Relaxed crystal structures

Ba2BiSbO6 (R-3), relaxed in PBE:
{"group": "R-3", "cell": {"a": 6.143, "c": 14.839}, "sites": [["Ba", "6c", 0, 0, 0.2516], ["Bi", "3a", 0, 0, 0], ["Sb", "3b", 0, 0, 0.5], ["O", "18f", 0.2346, 0.3605, 0.088]]}

Ba2TmBiO6 (R-3), relaxed in PBE:
{"group": "R-3", "cell": {"a": 6.102, "c": 14.854}, "sites": [["Ba", "6c", 0, 0, 0.2496], ["Bi", "3a", 0, 0, 0], ["Tm", "3b", 0, 0, 0.5], ["O", "18f", 0.2081, 0.3264, 0.0822]]}

YBi2O4Cl (P4/mmm), relaxed in PBE:
{"group": "P4/mmm", "cell": {"a": 3.895, "c": 9.096}, "sites": [["Y", "1a", 0, 0, 0], ["Bi", "2h", 0.5, 0.5, 0.2759], ["O", "4i", 0, 0.5, 0.1523], ["Cl", "1b", 0, 0, 0.5]]}

NdBi2O4Br (P4/mmm), relaxed in PBE:
{"group": "P4/mmm", "cell": {"a": 3.981, "c": 9.457}, "sites": [["Nd", "1a", 0, 0, 0], ["Bi", "2h", 0.5, 0.5, 0.2706], ["O", "4i", 0, 0.5, 0.1556], ["Br", "1b", 0, 0, 0.5]]}

KBiO2 (C2/c), relaxed in PBE:
{"group": "C2/c", "cell": {"a": 7.945, "b": 8.244, "c": 6.077, "beta": 125.15}, "sites": [["Bi", "4e", 0, 0.0983, 0.25], ["K", "4e", 0, 0.6313, 0.25], ["O", "8f", 0.1914, 0.0664, 0.7239]]}
